Relaxed surfaces of CrAg2Ge8Te11 (P1)

Miller indices refer to the conventional cell with roughly a = 7.2 Å, b = 9.3 Å, c = 9.6 Å, alpha = 104.3°, beta = 82.9°, gamma = 75.2°. A slab's termination, or an adsorbate's site, needn't be the most stable one. Unless it was free, the lattice is the bulk crystal's, which may come from another functional.

A (1-13) slab (6 Ag, 3 Cr, 24 Ge and 33 Te atoms, net moment 8.4 μB), relaxed in r2SCAN with the first 22 atoms held:
66
Lattice="13.2512 0 0 -3.9598 14.9057 0 0 0 20.5252" pbc="T T F"
Te 13.169 0.005 10.139
Ag 2.682 1.142 10.241
Ge 11.918 2.506 10.193
Te 10.572 5.472 10.234
Ge -0.044 6.497 10.222
Te 2.579 8.333 10.227
Ge 5.208 9.323 10.163
Ge 6.779 13.401 10.217
Te 9.217 1.382 10.319
Te 5.304 2.63 10.286
Ge 7.85 3.795 10.337
Te 1.255 4.065 10.302
Ag 3.946 5.172 10.3
Ge 9.175 7.924 10.281
Te -1.204 9.627 10.252
Cr 1.321 10.865 10.259
Te 7.988 10.89 10.286
Ge -2.648 11.991 10.347
Te 3.827 12.146 10.304
Te 0.102 13.402 10.303
Ge 2.63 14.746 10.256
Te 6.579 6.849 10.386
Te 12.107 2.464 7.146
Te 7.861 4.11 7.199
Te 6.709 0.054 7.282
Te -0.014 6.6 7.295
Te 9.147 8.089 7.295
Te 5.255 9.517 7.31
Te -2.651 12.321 7.32
Te 2.507 1.214 7.365
Ag 10.638 4.922 7.428
Te 3.935 5.416 7.436
Ag -1.431 9.029 7.445
Te 6.757 13.654 7.355
Cr -3.922 14.826 7.391
Ge 5.563 2.486 7.463
Ge 1.263 3.655 7.514
Ge 2.491 7.72 7.465
Ge 7.868 10.467 7.465
Te 1.244 10.817 7.477
Ge 3.896 11.92 7.546
Ge -0.134 13.228 7.517
Ge 9.257 1.086 7.553
Ge 6.545 6.438 7.635
Ge 10.493 5.159 12.985
Ge 2.642 7.793 12.986
Ge -1.08 9.318 13.003
Ge 9.215 14.512 12.957
Te 2.604 1.347 13.104
Ge 5.318 2.292 13.085
Te 11.789 2.656 13.14
Ge 1.128 3.672 13.081
Te 4.135 5.54 13.128
Cr 6.631 6.781 13.125
Ge 7.813 10.473 13.07
Te 1.341 10.859 13.065
Ge -0.068 13.246 13.086
Ag 9.354 0.87 13.15
Te 7.874 4.263 13.193
Te 0.105 6.837 13.211
Ag 4.187 11.921 13.155
Te 2.72 14.843 13.219
Te 9.118 8.046 13.292
Te -2.61 12.19 13.253
Te 5.407 9.289 13.35
Te 6.761 13.342 13.443

A (1-13) slab with H added as an adsorbate (6 Ag, 3 Cr, 24 Ge, 1 H and 33 Te atoms, net moment 8.2 μB), relaxed in r2SCAN with the first 44 atoms held:
67
Lattice="13.2512 0 0 -3.9598 14.9057 0 0 0 20.5252" pbc="T T F"
Te 12.107 2.464 5.896
Te 7.861 4.11 5.949
Te 6.709 0.054 6.032
Te -0.014 6.6 6.045
Te 9.147 8.089 6.045
Te 2.507 1.214 6.115
Te 5.255 9.517 6.06
Te -2.651 12.321 6.07
Te 6.757 13.654 6.105
Cr -3.922 14.826 6.141
Ge 5.563 2.486 6.213
Ag 10.638 4.922 6.178
Te 3.935 5.416 6.186
Ge 2.491 7.72 6.215
Ag -1.431 9.029 6.195
Ge 7.868 10.467 6.215
Te 1.244 10.817 6.227
Ge 9.257 1.086 6.303
Ge 1.263 3.655 6.264
Ge 3.896 11.92 6.296
Ge -0.134 13.228 6.267
Ge 6.545 6.438 6.385
Te 13.169 0.005 8.889
Ge 11.918 2.506 8.943
Ge 5.208 9.323 8.913
Ag 2.682 1.142 8.991
Te 5.304 2.63 9.036
Ag 3.946 5.172 9.05
Te 10.572 5.472 8.984
Ge -0.044 6.497 8.972
Ge 9.175 7.924 9.031
Te 2.579 8.333 8.977
Te -1.204 9.627 9.002
Cr 1.321 10.865 9.009
Te 7.988 10.89 9.036
Ge 6.779 13.401 8.967
Ge 2.63 14.746 9.006
Te 9.217 1.382 9.069
Ge 7.85 3.795 9.087
Te 1.255 4.065 9.052
Te 6.579 6.849 9.136
Ge -2.648 11.991 9.097
Te 3.827 12.146 9.054
Te 0.102 13.402 9.053
Ge 10.474 5.161 11.73
Ge 2.648 7.769 11.729
Ge -1.096 9.298 11.743
Ge 9.225 14.512 11.709
Te 2.61 1.347 11.85
Ge 5.344 2.292 11.838
Ge 1.126 3.656 11.827
Ge 7.789 10.446 11.816
Te 1.337 10.844 11.817
Ge -0.059 13.233 11.837
Ag 9.382 0.851 11.9
Te 11.781 2.643 11.888
Te 7.864 4.243 11.919
Te 4.127 5.516 11.859
Ag 4.182 11.896 11.908
Cr 6.631 6.742 11.978
Te 0.098 6.824 11.951
Te 9.127 8.032 12.016
Te -2.595 12.189 11.999
Te 2.747 14.837 11.961
Te 5.394 9.266 12.067
Te 6.779 13.304 12.182
H 6.658 6.657 13.58

A (1-13) slab with H added as an adsorbate (6 Ag, 3 Cr, 24 Ge, 1 H and 33 Te atoms, net moment 8.1 μB), relaxed in r2SCAN with the first 44 atoms held:
67
Lattice="13.2512 0 0 -3.9598 14.9057 0 0 0 20.5252" pbc="T T F"
Te 6.761 13.342 5.833
Te 5.407 9.289 5.925
Te 9.118 8.046 5.983
Te -2.61 12.19 6.022
Ag 9.354 0.87 6.125
Te 11.789 2.656 6.135
Te 7.874 4.263 6.082
Te 4.135 5.54 6.148
Te 0.105 6.837 6.064
Ag 4.187 11.921 6.121
Te 2.72 14.843 6.057
Te 2.604 1.347 6.171
Ge 5.318 2.292 6.19
Ge 1.128 3.672 6.194
Cr 6.631 6.781 6.15
Ge 7.813 10.473 6.205
Te 1.341 10.859 6.211
Ge -0.068 13.246 6.189
Ge 10.493 5.159 6.29
Ge 2.642 7.793 6.289
Ge -1.08 9.318 6.272
Ge 9.215 14.512 6.318
Ge 7.85 3.795 8.938
Te 6.579 6.849 8.889
Ge -2.648 11.991 8.928
Ag 2.682 1.142 9.034
Te 9.217 1.382 8.957
Te 5.304 2.63 8.989
Te 1.255 4.065 8.974
Ag 3.946 5.172 8.976
Te 10.572 5.472 9.041
Ge 9.175 7.924 8.995
Te 2.579 8.333 9.048
Te -1.204 9.627 9.023
Cr 1.321 10.865 9.016
Te 7.988 10.89 8.99
Te 3.827 12.146 8.971
Te 0.102 13.402 8.972
Ge 2.63 14.746 9.019
Te 13.169 0.005 9.136
Ge 11.918 2.506 9.082
Ge -0.044 6.497 9.053
Ge 5.208 9.323 9.112
Ge 6.779 13.401 9.058
Ge 6.53 6.433 11.639
Ge 9.258 1.062 11.718
Ge 3.898 11.916 11.725
Ge 5.556 2.467 11.804
Ge 1.234 3.63 11.761
Ag 10.622 4.898 11.842
Te 3.938 5.409 11.83
Ge 2.492 7.714 11.807
Ag -1.411 9.002 11.828
Ge 7.874 10.472 11.806
Te 1.241 10.819 11.796
Ge -0.159 13.228 11.754
Te 2.511 1.199 11.89
Te -2.668 12.314 11.909
Te 6.76 13.638 11.906
Te 6.705 0.041 11.984
Te 0.002 6.568 11.98
Te 9.16 8.099 11.969
Te 5.259 9.513 11.962
Cr -3.928 14.806 11.98
Te 12.091 2.447 12.102
Te 7.849 4.106 12.073
H 9.328 14.718 13.583

A (1-13) slab with CO added as an adsorbate (6 Ag, 1 C, 3 Cr, 24 Ge, 1 O and 33 Te atoms, net moment 8.5 μB), relaxed in r2SCAN with the first 44 atoms held:
68
Lattice="13.2512 0 0 -3.9598 14.9057 0 0 0 20.5252" pbc="T T F"
Te 12.107 2.464 5.896
Te 7.861 4.11 5.949
Te 6.709 0.054 6.032
Te -0.014 6.6 6.045
Te 9.147 8.089 6.045
Te 2.507 1.214 6.115
Te 5.255 9.517 6.06
Te -2.651 12.321 6.07
Te 6.757 13.654 6.105
Cr -3.922 14.826 6.141
Ge 5.563 2.486 6.213
Ag 10.638 4.922 6.178
Te 3.935 5.416 6.186
Ge 2.491 7.72 6.215
Ag -1.431 9.029 6.195
Ge 7.868 10.467 6.215
Te 1.244 10.817 6.227
Ge 9.257 1.086 6.303
Ge 1.263 3.655 6.264
Ge 3.896 11.92 6.296
Ge -0.134 13.228 6.267
Ge 6.545 6.438 6.385
Te 13.169 0.005 8.889
Ge 11.918 2.506 8.943
Ge 5.208 9.323 8.913
Ag 2.682 1.142 8.991
Te 5.304 2.63 9.036
Ag 3.946 5.172 9.05
Te 10.572 5.472 8.984
Ge -0.044 6.497 8.972
Ge 9.175 7.924 9.031
Te 2.579 8.333 8.977
Te -1.204 9.627 9.002
Cr 1.321 10.865 9.009
Te 7.988 10.89 9.036
Ge 6.779 13.401 8.967
Ge 2.63 14.746 9.006
Te 9.217 1.382 9.069
Ge 7.85 3.795 9.087
Te 1.255 4.065 9.052
Te 6.579 6.849 9.136
Ge -2.648 11.991 9.097
Te 3.827 12.146 9.054
Te 0.102 13.402 9.053
Ge 10.499 5.184 11.733
Ge 2.644 7.806 11.733
Ge -1.047 9.321 11.749
Ge 9.219 14.511 11.711
Ge 5.303 2.287 11.836
Ge 1.095 3.657 11.822
Ge 7.808 10.502 11.822
Te 1.349 10.861 11.817
Ge -0.072 13.253 11.838
Ag 9.359 0.857 11.897
Te 2.588 1.348 11.86
Te 11.767 2.647 11.887
Te 7.865 4.277 11.929
Te 4.137 5.545 11.879
Cr 6.625 6.771 11.874
Ag 4.184 11.952 11.908
Te 0.115 6.834 11.964
Te 9.079 8.027 12.036
Te -2.605 12.189 11.999
Te 2.723 14.854 11.972
Te 5.407 9.286 12.063
Te 6.752 13.328 12.2
C 6.616 6.693 13.856
O 6.605 6.644 14.991

A (1-13) slab with CO added as an adsorbate (6 Ag, 1 C, 3 Cr, 24 Ge, 1 O and 33 Te atoms, net moment 8.3 μB), relaxed in r2SCAN with the first 44 atoms held:
68
Lattice="13.2512 0 0 -3.9598 14.9057 0 0 0 20.5252" pbc="T T F"
Te 6.761 13.342 5.833
Te 5.407 9.289 5.925
Te 9.118 8.046 5.983
Te -2.61 12.19 6.022
Ag 9.354 0.87 6.125
Te 11.789 2.656 6.135
Te 7.874 4.263 6.082
Te 4.135 5.54 6.148
Te 0.105 6.837 6.064
Ag 4.187 11.921 6.121
Te 2.72 14.843 6.057
Te 2.604 1.347 6.171
Ge 5.318 2.292 6.19
Ge 1.128 3.672 6.194
Cr 6.631 6.781 6.15
Ge 7.813 10.473 6.205
Te 1.341 10.859 6.211
Ge -0.068 13.246 6.189
Ge 10.493 5.159 6.29
Ge 2.642 7.793 6.289
Ge -1.08 9.318 6.272
Ge 9.215 14.512 6.318
Ge 7.85 3.795 8.938
Te 6.579 6.849 8.889
Ge -2.648 11.991 8.928
Ag 2.682 1.142 9.034
Te 9.217 1.382 8.957
Te 5.304 2.63 8.989
Te 1.255 4.065 8.974
Ag 3.946 5.172 8.976
Te 10.572 5.472 9.041
Ge 9.175 7.924 8.995
Te 2.579 8.333 9.048
Te -1.204 9.627 9.023
Cr 1.321 10.865 9.016
Te 7.988 10.89 8.99
Te 3.827 12.146 8.971
Te 0.102 13.402 8.972
Ge 2.63 14.746 9.019
Te 13.169 0.005 9.136
Ge 11.918 2.506 9.082
Ge -0.044 6.497 9.053
Ge 5.208 9.323 9.112
Ge 6.779 13.401 9.058
Ge 6.539 6.448 11.64
Ge 9.259 1.107 11.721
Ge 3.856 11.909 11.729
Ge 5.605 2.489 11.805
Ge 1.253 3.684 11.762
Te 3.944 5.408 11.84
Ge 2.501 7.704 11.809
Ag -1.421 8.996 11.817
Ge 7.855 10.469 11.807
Te 1.226 10.815 11.794
Ge -0.127 13.263 11.753
Te 2.476 1.204 11.916
Ag 10.648 4.976 11.856
Te -2.662 12.345 11.924
Te 6.776 13.665 11.921
Cr -3.933 14.827 11.869
Te 6.721 0.05 11.993
Te -0.018 6.577 11.998
Te 9.155 8.108 11.984
Te 5.239 9.51 11.964
Te 12.097 2.458 12.096
Te 7.879 4.113 12.076
C -3.9 14.73 13.854
O -3.869 14.681 14.988

A (1-13) slab (6 Ag, 3 Cr, 24 Ge and 33 Te atoms, net moment 8.6 μB), relaxed in r2SCAN with the first 44 atoms held:
66
Lattice="13.2512 0 0 -3.9598 14.9057 0 0 0 20.5252" pbc="T T F"
Te 6.761 13.342 5.833
Te 5.407 9.289 5.925
Te 9.118 8.046 5.983
Te -2.61 12.19 6.022
Ag 9.354 0.87 6.125
Te 11.789 2.656 6.135
Te 7.874 4.263 6.082
Te 4.135 5.54 6.148
Te 0.105 6.837 6.064
Ag 4.187 11.921 6.121
Te 2.72 14.843 6.057
Te 2.604 1.347 6.171
Ge 5.318 2.292 6.19
Ge 1.128 3.672 6.194
Cr 6.631 6.781 6.15
Ge 7.813 10.473 6.205
Te 1.341 10.859 6.211
Ge -0.068 13.246 6.189
Ge 10.493 5.159 6.29
Ge 2.642 7.793 6.289
Ge -1.08 9.318 6.272
Ge 9.215 14.512 6.318
Ge 7.85 3.795 8.938
Te 6.579 6.849 8.889
Ge -2.648 11.991 8.928
Ag 2.682 1.142 9.034
Te 9.217 1.382 8.957
Te 5.304 2.63 8.989
Te 1.255 4.065 8.974
Ag 3.946 5.172 8.976
Te 10.572 5.472 9.041
Ge 9.175 7.924 8.995
Te 2.579 8.333 9.048
Te -1.204 9.627 9.023
Cr 1.321 10.865 9.016
Te 7.988 10.89 8.99
Te 3.827 12.146 8.971
Te 0.102 13.402 8.972
Ge 2.63 14.746 9.019
Te 13.169 0.005 9.136
Ge 11.918 2.506 9.082
Ge -0.044 6.497 9.053
Ge 5.208 9.323 9.112
Ge 6.779 13.401 9.058
Ge 6.534 6.444 11.639
Ge 9.261 1.089 11.721
Ge 3.892 11.918 11.727
Ge 5.578 2.483 11.804
Ge 1.252 3.664 11.762
Ag 10.644 4.937 11.847
Te 3.941 5.415 11.831
Ge 2.495 7.716 11.808
Ag -1.404 9.027 11.832
Ge 7.871 10.477 11.804
Te 1.234 10.816 11.798
Ge -0.138 13.239 11.757
Te 2.507 1.218 11.917
Te 6.762 13.655 11.924
Cr -3.921 14.834 11.883
Te 6.718 0.052 11.991
Te -0.008 6.589 11.989
Te 9.169 8.111 11.975
Te 5.257 9.518 11.963
Te -2.654 12.333 11.957
Te 12.104 2.465 12.133
Te 7.865 4.116 12.066
